Relaxed structures: SrZnB2O5

In SrZnB2O5, every B atom was replaced by Al or Ga. Each began in the structure of SrZnB2O5, and the atoms and the lattice relaxed within its symmetry.

SrZnB2O5 (C2), relaxed in r2SCAN+D4 (our DFT code):
{"group": "C2", "cell": {"a": 6.209, "b": 9.037, "c": 3.781, "beta": 97.97}, "sites": [["B", "4c", 0.1789, 0.708, 0.3695], ["O", "2b", 0, 0.7755, 0.5], ["O", "4c", 0.1987, 0.2952, 0.8156], ["O", "4c", 0.2259, 0.5623, 0.4246], ["Sr", "2a", 0, 0.0038, 0], ["Zn", "2b", 0, 0.4184, 0.5]]}

SrZnB2O5 (C2), relaxed in optB88-vdW (SIESTA):
{"group": "C2", "cell": {"a": 6.266, "b": 9.075, "c": 3.773, "beta": 97.87}, "sites": [["B", "4c", 0.179, 0.7081, 0.3679], ["O", "2b", 0, 0.7767, 0.5], ["O", "4c", 0.1993, 0.295, 0.826], ["O", "4c", 0.2285, 0.5616, 0.4276], ["Sr", "2a", 0, 0.0047, 0], ["Zn", "2b", 0, 0.4179, 0.5]]}

SrZnAl2O5 (C2), relaxed in PBEsol (our DFT code):
{"group": "C2", "cell": {"a": 7.023, "b": 10.056, "c": 3.151, "beta": 102.43}, "sites": [["Al", "4c", 0.236, 0.723, 0.588], ["O", "2b", 0, 0.7881, 0.5], ["O", "4c", 0.1683, 0.2885, 0.859], ["O", "4c", 0.2316, 0.5513, 0.4755], ["Sr", "2a", 0, 0.9671, 0], ["Zn", "2b", 0, 0.4479, 0.5]]}

SrZnAl2O5 (C2), relaxed in r2SCAN+D4 (our DFT code):
{"group": "C2", "cell": {"a": 7.067, "b": 10.016, "c": 3.127, "beta": 102.07}, "sites": [["Al", "4c", 0.2324, 0.723, 0.5829], ["O", "2b", 0, 0.7886, 0.5], ["O", "4c", 0.1702, 0.2873, 0.8639], ["O", "4c", 0.2286, 0.5514, 0.4749], ["Sr", "2a", 0, 0.9711, 0], ["Zn", "2b", 0, 0.4456, 0.5]]}

SrZnAl2O5 (C2), relaxed in optB88-vdW (SIESTA):
{"group": "C2", "cell": {"a": 7.067, "b": 10.171, "c": 3.179, "beta": 102.28}, "sites": [["Al", "4c", 0.2375, 0.7226, 0.586], ["O", "2b", 0, 0.7858, 0.5], ["O", "4c", 0.168, 0.2895, 0.8615], ["O", "4c", 0.2349, 0.5513, 0.4649], ["Sr", "2a", 0, 0.9658, 0], ["Zn", "2b", 0, 0.4503, 0.5]]}

SrZnGa2O5 (C2), unstable to distortion according to a learned potential, relaxed in PBEsol (our DFT code):
{"group": "C2", "cell": {"a": 7.061, "b": 10.244, "c": 3.257, "beta": 103.48}, "sites": [["Ga", "4c", 0.2437, 0.7211, 0.5993], ["O", "2b", 0, 0.7935, 0.5], ["O", "4c", 0.1603, 0.2936, 0.8463], ["O", "4c", 0.2334, 0.5468, 0.4636], ["Sr", "2a", 0, 0.9629, 0], ["Zn", "2b", 0, 0.4494, 0.5]]}

SrZnGa2O5 (C2), unstable to distortion according to a learned potential, relaxed in r2SCAN+D4 (our DFT code):
{"group": "C2", "cell": {"a": 7.092, "b": 10.205, "c": 3.234, "beta": 103.24}, "sites": [["Ga", "4c", 0.2411, 0.7212, 0.5963], ["O", "2b", 0, 0.7934, 0.5], ["O", "4c", 0.1615, 0.2926, 0.8492], ["O", "4c", 0.2309, 0.547, 0.4603], ["Sr", "2a", 0, 0.966, 0], ["Zn", "2b", 0, 0.4477, 0.5]]}

SrZnGa2O5 (C2), unstable to distortion according to a learned potential, relaxed in optB88-vdW (SIESTA):
{"group": "C2", "cell": {"a": 7.085, "b": 10.396, "c": 3.3, "beta": 103.48}, "sites": [["Ga", "4c", 0.247, 0.7201, 0.5982], ["O", "2b", 0, 0.7906, 0.5], ["O", "4c", 0.16, 0.2963, 0.847], ["O", "4c", 0.2376, 0.5465, 0.4504], ["Sr", "2a", 0, 0.9595, 0], ["Zn", "2b", 0, 0.4529, 0.5]]}
